Relaxed structures: Fdd2 Y3Ge5(011) on Fd-3m C(100)

1 cell of Y3Ge5(011) on 10 of C(100), with [100] along [01-3]; the film is strained by +2.0% and −2.0% in the plane and +0.1% along its normal. The learned potential PET-MAD placed the film on the substrate, for up to three pairs of terminations. DFT then relaxed up to 6 Å on each side of the interface, with the rest of the substrate held and the rest of the film rigid, and the same atoms of each slab alone.

The strained slab of Fdd2 Y3Ge5(011) alone (30 Ge and 18 Y atoms), relaxed in r2SCAN+rVV10:
48
Lattice="2.5165 5.0329 0 -10.0658 5.0329 0 0 0 28.8" pbc="T T F"
Ge -6.268 8.666 6.889
Ge -4.16 7.116 6.991
Y -6.99 5.888 8.04
Y -2.534 2.138 8.251
Ge -5.042 3.6 8.421
Ge 0.377 2.139 8.556
Ge -0.728 4.431 8.695
Ge -5.147 8.185 9.049
Y -3.366 5.641 9.698
Y -7.813 9.421 9.655
Ge -4.087 2.778 10.701
Ge -8.511 6.647 10.702
Ge -0.252 5.635 10.904
Ge -5.974 6.831 10.916
Y -1.073 2.908 11.497
Y -6.711 4.14 11.565
Ge 0.159 0.322 12.486
Ge -3.956 4.715 12.495
Y -1.784 6.471 13.386
Y -7.525 7.596 13.379
Ge -4.582 7.356 13.834
Ge 0.129 4.226 13.866
Ge -2.4 3.562 14.171
Ge -8.085 4.785 14.169
Y -0.698 1.222 15.165
Y -5.199 4.835 15.168
Ge 1.101 3.394 16.063
Ge -3.341 7.137 16.051
Ge -7.735 6.203 16.242
Ge -3.324 2.442 16.25
Y -1.579 4.717 16.879
Y -5.999 8.474 16.879
Ge 1.133 5.354 17.88
Ge -4.857 5.928 17.874
Y 0.829 2.01 18.723
Y -4.903 3.141 18.72
Ge -1.903 2.98 19.317
Ge -7.322 4.74 19.328
Ge -2.917 5.415 19.482
Ge -7.357 9.125 19.486
Y -0.041 5.411 20.577
Y -5.623 6.827 20.577
Ge -0.752 2.626 21.616
Ge -6.341 4.038 21.627
Ge -2.732 6.736 21.69
Ge -8.297 8.186 21.7
Y -3.359 3.928 21.926
Y -8.945 5.34 21.93

The interface (160 C, 30 Ge, 20 H and 18 Y atoms), relaxed in r2SCAN+rVV10:
228
Lattice="2.5165 5.0329 0 -10.0658 5.0329 0 0 0 44.8" pbc="T T F"
H -0.246 1.26 7.06
H -5.279 3.776 7.06
H -2.762 3.776 7.06
H -0.246 3.776 7.06
H -7.795 6.293 7.06
H -5.279 6.293 7.06
H -2.762 6.293 7.06
H -0.246 6.293 7.06
H -7.795 8.809 7.06
H -5.279 8.809 7.06
H -1.362 1.256 7.826
H -6.395 3.772 7.826
H -3.878 3.772 7.826
H -1.362 3.772 7.826
H 1.155 3.772 7.826
H -8.911 6.288 7.826
H -6.395 6.288 7.826
H -3.878 6.288 7.826
H -1.362 6.288 7.826
H -6.395 8.805 7.826
C -2.368 1.259 8.078
C 0.149 1.259 8.078
C -7.401 3.776 8.078
C -4.884 3.776 8.078
C -2.368 3.775 8.078
C 0.148 3.775 8.078
C -7.401 6.292 8.078
C -4.884 6.292 8.078
C -2.368 6.292 8.078
C -7.401 8.808 8.078
C -2.522 2.517 8.912
C -0.005 2.517 8.912
C -7.555 5.034 8.912
C -5.038 5.034 8.912
C -2.522 5.034 8.912
C -0.005 5.034 8.912
C 2.511 5.034 8.912
C -7.555 7.55 8.912
C -5.038 7.55 8.912
C -2.522 7.55 8.912
C -3.776 2.517 9.812
C -1.26 2.517 9.812
C 1.257 2.517 9.812
C -8.809 5.033 9.812
C -6.293 5.033 9.812
C -3.776 5.033 9.812
C -1.26 5.033 9.812
C 1.257 5.033 9.812
C -6.293 7.55 9.812
C -3.776 7.55 9.812
C -1.258 1.258 10.695
C -6.291 3.775 10.695
C -3.774 3.775 10.695
C -1.258 3.775 10.695
C 1.259 3.774 10.695
C -8.807 6.291 10.695
C -6.291 6.291 10.695
C -3.774 6.291 10.695
C -1.258 6.291 10.695
C -6.291 8.807 10.695
C -2.517 1.258 11.583
C 0 1.258 11.583
C -7.549 3.774 11.583
C -5.033 3.774 11.583
C -2.517 3.774 11.583
C 0 3.774 11.583
C -7.55 6.291 11.583
C -5.033 6.291 11.583
C -2.517 6.291 11.583
C -7.55 8.807 11.583
C 0 0 12.469
C -5.033 2.517 12.469
C -2.517 2.517 12.469
C 0 2.517 12.469
C -7.549 5.033 12.469
C -5.033 5.033 12.469
C -2.517 5.033 12.469
C 0 5.033 12.469
C -7.549 7.549 12.469
C -5.033 7.549 12.469
C -3.775 2.517 13.358
C -1.258 2.517 13.358
C 1.258 2.517 13.358
C -8.808 5.033 13.358
C -6.291 5.033 13.358
C -3.775 5.033 13.358
C -1.258 5.033 13.358
C 1.258 5.033 13.358
C -6.291 7.549 13.358
C -3.775 7.549 13.358
C -1.258 1.258 14.248
C -6.291 3.775 14.248
C -3.775 3.775 14.248
C -1.258 3.775 14.248
C 1.258 3.775 14.248
C -8.808 6.291 14.248
C -6.291 6.291 14.248
C -3.775 6.291 14.248
C -1.258 6.291 14.248
C -6.291 8.808 14.248
C -2.516 1.258 15.138
C 0 1.258 15.138
C -7.549 3.775 15.138
C -5.033 3.775 15.138
C -2.517 3.775 15.138
C 0 3.775 15.138
C -7.549 6.291 15.138
C -5.033 6.291 15.138
C -2.517 6.291 15.138
C -7.549 8.808 15.138
C 0 0 16.027
C -5.033 2.517 16.027
C -2.517 2.517 16.027
C 0 2.517 16.027
C -7.549 5.033 16.027
C -5.033 5.033 16.027
C -2.517 5.033 16.027
C 0 5.033 16.027
C -7.549 7.549 16.027
C -5.033 7.549 16.027
C -3.775 2.517 16.917
C -1.258 2.517 16.917
C 1.258 2.517 16.917
C -8.808 5.033 16.917
C -6.291 5.033 16.917
C -3.775 5.033 16.917
C -1.258 5.033 16.917
C 1.258 5.033 16.917
C -6.291 7.549 16.917
C -3.775 7.549 16.917
C -1.258 1.26 17.795
C -6.287 3.77 17.802
C -3.773 3.773 17.822
C -1.263 3.779 17.802
C 1.261 3.769 17.806
C -8.807 6.291 17.804
C -6.293 6.287 17.795
C -3.77 6.278 17.818
C -1.264 6.304 17.82
C -6.293 8.816 17.803
C -0.003 1.235 18.689
C -2.512 1.29 18.677
C -5.034 3.74 18.719
C -7.549 3.785 18.664
C -2.51 3.808 18.722
C -0.004 3.763 18.67
C -7.549 6.316 18.696
C -5.04 6.261 18.671
C -7.547 8.809 18.721
C -2.517 6.296 18.758
C 0.008 5.048 19.496
C -5.041 7.538 19.481
C -0.006 2.458 19.557
C -2.487 2.587 19.589
C -5.063 4.958 19.578
C 2.507 5.027 19.619
C -7.531 5.087 19.56
C -7.531 7.564 19.626
C -2.509 5.061 19.673
C -2.528 7.526 19.686
C 1.19 5.046 20.45
C -6.222 7.54 20.442
C -1.231 2.517 20.494
C 1.225 2.497 20.508
C -6.314 5.027 20.485
C -8.763 5.052 20.507
C -1.141 5.053 20.509
C -3.898 7.534 20.496
C -3.686 2.542 20.573
C -3.866 5.007 20.56
C 0.848 3.774 21.241
C -5.875 8.781 21.25
C -1.607 1.263 21.314
C -6.794 3.766 21.278
C -0.778 3.775 21.277
C -5.918 6.286 21.262
C -4.348 6.294 21.326
C -3.751 3.776 21.429
C -8.813 6.318 21.37
C -0.698 6.322 21.356
Y -2.505 5.62 22.676
Y -7.431 9.673 22.704
Ge -6.645 3.394 23.228
Ge -0.011 4.002 23.222
Ge -4.258 3.493 23.305
Ge -8.63 7.017 23.33
Y -1.999 1.826 23.719
Y -5.894 6.233 23.689
Ge -5.573 9.047 25.159
Ge -1.371 4.891 25.271
Ge 0.371 0.97 25.414
Ge -3.883 4.909 25.424
Y 1.41 3.621 26.045
Y -2.917 7.559 25.994
Ge -2.402 1.226 26.889
Ge -5.827 7.02 26.859
Y -2.215 4.045 27.883
Y -7.936 5.16 27.876
Ge 0.172 2.338 28.331
Ge -5.159 4.228 28.364
Ge -1.656 6.84 28.668
Ge -7.333 8.059 28.666
Y 1.041 5.365 29.665
Y -4.549 6.797 29.663
Ge -0.748 3.2 30.548
Ge -6.408 4.507 30.56
Ge -1.997 5.429 30.748
Ge -6.408 9.189 30.739
Y -3.741 3.157 31.377
Y -8.15 6.908 31.377
Ge -0.848 1.33 32.358
Ge -4.932 5.707 32.367
Y -0.513 4.549 33.219
Y -4.813 8.536 33.225
Ge -2.43 6.829 33.697
Ge -7.784 8.695 33.699
Ge -2.427 2.417 34.019
Ge -6.767 6.311 34.022
Y 0.4 1.124 35.046
Y -4.037 4.825 35.054
Ge 0.986 3.84 35.943
Ge -3.347 7.761 35.937
Ge -1.493 3.386 36.119
Ge -6.988 4.985 36.125
Y -0.869 6.196 36.665
Y -6.342 7.83 36.667
Ge 1.799 5.103 37.781
Ge -3.861 6.359 37.783

The strained slab of Fdd2 Y3Ge5(011) alone (30 Ge and 18 Y atoms), relaxed in r2SCAN+rVV10:
48
Lattice="2.5165 5.0329 0 -10.0658 5.0329 0 0 0 28" pbc="T T F"
Y -2.718 5.835 6.489
Y -7.176 9.506 6.489
Ge -0.091 4.484 6.739
Ge -4.517 8.214 6.731
Ge 1.053 2.195 6.818
Ge -4.516 3.64 6.816
Y -6.344 6.006 7.949
Y -1.937 2.239 7.954
Ge -1.261 5.009 8.933
Ge -5.636 8.836 8.929
Ge -3.816 4.719 9.073
Ge -9.455 6.021 9.078
Y 1.404 3.708 9.709
Y -2.999 7.486 9.707
Ge -2.328 1.234 10.704
Ge -5.774 6.928 10.697
Y -2.209 4.033 11.589
Y -7.93 5.148 11.582
Ge 0.178 2.326 12.037
Ge -5.152 4.216 12.069
Ge -1.649 6.828 12.374
Ge -7.327 8.047 12.372
Y 1.048 5.353 13.371
Y -4.543 6.785 13.368
Ge -0.741 3.188 14.254
Ge -6.402 4.495 14.266
Ge -6.401 9.177 14.445
Ge -1.991 5.417 14.453
Y -3.735 3.145 15.082
Y -8.143 6.896 15.082
Ge -0.842 1.318 16.063
Ge -4.926 5.695 16.073
Y -0.506 4.537 16.925
Y -4.807 8.524 16.931
Ge -2.424 6.817 17.403
Ge -7.777 8.683 17.404
Ge -2.42 2.405 17.725
Ge -6.76 6.299 17.728
Y 0.406 1.112 18.752
Y -4.031 4.813 18.76
Ge 0.992 3.829 19.649
Ge -3.341 7.749 19.643
Ge -1.486 3.374 19.825
Ge -6.981 4.973 19.831
Y -0.863 6.184 20.371
Y -6.335 7.818 20.373
Ge 1.806 5.091 21.487
Ge -3.855 6.347 21.488
